Relaxed crystal structures

Ag2Al2Se3S (C2), relaxed in HSE06:
{"group": "C2", "cell": {"a": 12.26, "b": 5.98, "c": 5.91, "beta": 118.09}, "sites": [["Ag", "4c", 0.1185, 0, 0.8535], ["Al", "4c", 0.1224, 0.485, 0.3778], ["Se", "2a", 0, 0.7004, 0], ["Se", "4c", 0.2515, 0.735, 0.7154], ["S", "2b", 0, 0.29, 0.5]]}

AgAl5S8 (F-43m), relaxed in HSE06:
{"group": "F-43m", "cell": {"a": 10.111}, "sites": [["Ag", "4a", 0, 0, 0], ["Al", "4c", 0.25, 0.25, 0.25], ["Al", "16e", 0.6318, 0.6318, 0.6318], ["S", "16e", 0.3835, 0.3835, 0.3835], ["S", "16e", 0.8629, 0.8629, 0.8629]]}

Se2S (C2), relaxed in HSE06:
{"group": "C2", "cell": {"a": 8.245, "b": 5.202, "c": 4.709, "beta": 90.12}, "sites": [["S", "2a", 0, 0.196, 0], ["Se", "4c", 0.1009, 0.9368, 0.3253]]}

AgAl5Se4S4 (F-43m), relaxed in HSE06:
{"group": "F-43m", "cell": {"a": 10.405}, "sites": [["Ag", "4a", 0, 0, 0], ["Al", "4c", 0.25, 0.25, 0.25], ["Al", "16e", 0.6277, 0.6277, 0.6277], ["S", "16e", 0.3836, 0.3836, 0.3836], ["Se", "16e", 0.8641, 0.8641, 0.8641]]}

AgAl5Se5S3 (P-43m), relaxed in HSE06:
{"group": "P-43m", "cell": {"a": 10.486}, "sites": [["Ag", "1a", 0, 0, 0], ["Ag", "3c", 0, 0.5, 0.5], ["Al", "4e", 0.2513, 0.2513, 0.2513], ["Al", "4e", 0.6347, 0.6347, 0.6347], ["Al", "12i", 0.1396, 0.1396, 0.6271], ["Se", "4e", 0.3845, 0.3845, 0.3845], ["Se", "12i", 0.8831, 0.8831, 0.3845], ["Se", "4e", 0.8617, 0.8617, 0.8617], ["S", "12i", 0.3645, 0.3645, 0.8595]]}

Se48S7 (C2), relaxed in HSE06:
{"group": "C2", "cell": {"a": 26.05, "b": 15.016, "c": 9.725, "beta": 90.04}, "sites": [["S", "2a", 0, 0.071, 0], ["S", "4c", 0.0353, 0.9914, 0.1436], ["S", "4c", 0.9822, 0.9513, 0.2864], ["S", "4c", 0.971, 0.0501, 0.4288], ["Se", "2a", 0, 0.4167, 0], ["Se", "2b", 0, 0.4199, 0.5], ["Se", "4c", 0.0315, 0.319, 0.1678], ["Se", "4c", 0.9671, 0.3217, 0.3349], ["Se", "2a", 0, 0.7372, 0], ["Se", "2b", 0, 0.7358, 0.5], ["Se", "4c", 0.0332, 0.6405, 0.1663], ["Se", "4c", 0.9679, 0.6393, 0.3319], ["Se", "4c", 0.1675, 0.2401, -0.0012], ["Se", "4c", 0.201, 0.1432, 0.165], ["Se", "4c", 0.1368, 0.143, 0.333], ["Se", "4c", 0.1686, 0.2402, 0.5004], ["Se", "4c", 0.2015, 0.142, 0.6656], ["Se", "4c", 0.1368, 0.1415, 0.8318], ["Se", "4c", 0.1683, 0.5725, 0.0058], ["Se", "4c", 0.1981, 0.4722, 0.1723], ["Se", "4c", 0.133, 0.4768, 0.3382], ["Se", "4c", 0.1672, 0.573, 0.5044], ["Se", "4c", 0.1982, 0.4741, 0.6712], ["Se", "4c", 0.1336, 0.4777, 0.8385], ["Se", "4c", 0.1732, 0.8993, -0.001], ["Se", "4c", 0.2047, 0.8029, 0.1682], ["Se", "4c", 0.1391, 0.8054, 0.3331], ["Se", "4c", 0.1719, 0.9008, 0.5012], ["Se", "4c", 0.2055, 0.8022, 0.6651], ["Se", "4c", 0.1412, 0.8012, 0.8328]]}

AgAl5S8 (P4332), relaxed in HSE06:
{"group": "P4_332", "cell": {"a": 10.098}, "sites": [["Ag", "4b", 0.625, 0.625, 0.625], ["Al", "12d", 0.125, 0.3711, 0.8789], ["Al", "8c", 0.9956, 0.9956, 0.9956], ["S", "8c", 0.3879, 0.3879, 0.3879], ["S", "24e", 0.113, 0.1379, 0.3856]]}

Ag5Al25Se2S38 (C2), relaxed in HSE06:
{"group": "C2", "cell": {"a": 22.65, "b": 10.14, "c": 16.018, "beta": 134.9}, "sites": [["Ag", "2a", 0, 0.004, 0], ["Ag", "4c", 0.1995, -0.0201, 0.7992], ["Ag", "4c", 0.401, -0.0201, 0.6007], ["Al", "2b", 0, 0.7284, 0.5], ["Al", "4c", 0.1004, 0.2278, 0.9002], ["Al", "4c", 0.2997, 0.2284, 0.6994], ["Al", "4c", 0.2503, 0.6118, 0.7443], ["Al", "4c", 0.4534, 0.6119, 0.5483], ["Al", "4c", 0.654, 0.6118, 0.3504], ["Al", "4c", 0.8518, 0.6114, 0.1467], ["Al", "4c", 0.0533, 0.6033, 0.9475], ["Al", "4c", 0.4948, 0.3465, 0.2451], ["Al", "4c", 0.6978, 0.3462, 0.0439], ["Al", "4c", 0.892, 0.3494, 0.8379], ["Al", "4c", 0.0947, 0.3467, 0.6409], ["Al", "4c", 0.2948, 0.3472, 0.4433], ["S", "4c", 0.1531, 0.3619, 0.846], ["S", "4c", 0.353, 0.3625, 0.6459], ["S", "4c", 0.5529, 0.3624, 0.4463], ["S", "4c", 0.7546, 0.3624, 0.2487], ["S", "4c", 0.9532, 0.3604, 0.0463], ["S", "4c", 0.6928, 0.5954, 0.5395], ["S", "4c", 0.8935, 0.5952, 0.3404], ["S", "4c", 0.0943, 0.5919, 0.1416], ["S", "4c", 0.2923, 0.5962, 0.9386], ["S", "4c", 0.4932, 0.5963, 0.7389], ["Se", "4c", 0.9466, 0.8448, 0.0525], ["S", "4c", 0.1457, 0.8416, 0.8549], ["S", "4c", 0.3444, 0.8426, 0.6526], ["S", "4c", 0.5444, 0.8422, 0.4539], ["S", "4c", 0.7472, 0.8426, 0.2578], ["S", "4c", 0.1133, 0.12, 0.17], ["S", "4c", 0.3092, 0.115, 0.9646], ["S", "4c", 0.5109, 0.1152, 0.7652], ["S", "4c", 0.7088, 0.1168, 0.5627], ["S", "4c", 0.9098, 0.1162, 0.3653]]}

Se6S (C2), relaxed in HSE06:
{"group": "C2", "cell": {"a": 26.184, "b": 15.099, "c": 4.878, "beta": 90.34}, "sites": [["S", "2a", 0, 0.078, 0], ["S", "4c", 0.0443, 0.0004, 0.2498], ["S", "2b", 0, 0.9243, 0.5], ["Se", "2a", 0, 0.4101, 0], ["Se", "4c", 0.0322, 0.3133, 0.3346], ["Se", "2a", 0, 0.7222, 0], ["Se", "4c", 0.0326, 0.6271, 0.3361], ["Se", "4c", 0.1673, 0.2379, 0.01], ["Se", "4c", 0.1976, 0.1382, 0.3417], ["Se", "4c", 0.1335, 0.1438, 0.6737], ["Se", "4c", 0.1687, 0.5651, 0.015], ["Se", "4c", 0.1978, 0.4657, 0.35], ["Se", "4c", 0.1334, 0.4711, 0.6816], ["Se", "4c", 0.1779, 0.892, -0.008], ["Se", "4c", 0.2094, 0.7943, 0.3256], ["Se", "4c", 0.1448, 0.7974, 0.6564]]}

Se9S2 (C2), relaxed in HSE06:
{"group": "C2", "cell": {"a": 61.622, "b": 5.026, "c": 4.884, "beta": 91.82}, "sites": [["S", "2a", 0, 0.1905, 0], ["S", "4c", 0.0189, -0.0395, 0.2569], ["S", "2b", 0, 0.732, 0.5], ["Se", "4c", 0.082, 0.7712, -0.0412], ["Se", "4c", 0.0951, 0.4753, 0.2963], ["Se", "4c", 0.0678, 0.4879, 0.6186], ["Se", "4c", 0.1487, 0.2674, -0.0272], ["Se", "4c", 0.1626, 0.9768, 0.3108], ["Se", "4c", 0.1353, 0.9738, 0.6349], ["Se", "4c", 0.2163, 0.769, -0.0085], ["Se", "4c", 0.2299, 0.4766, 0.3295], ["Se", "4c", 0.2026, 0.4774, 0.6535]]}
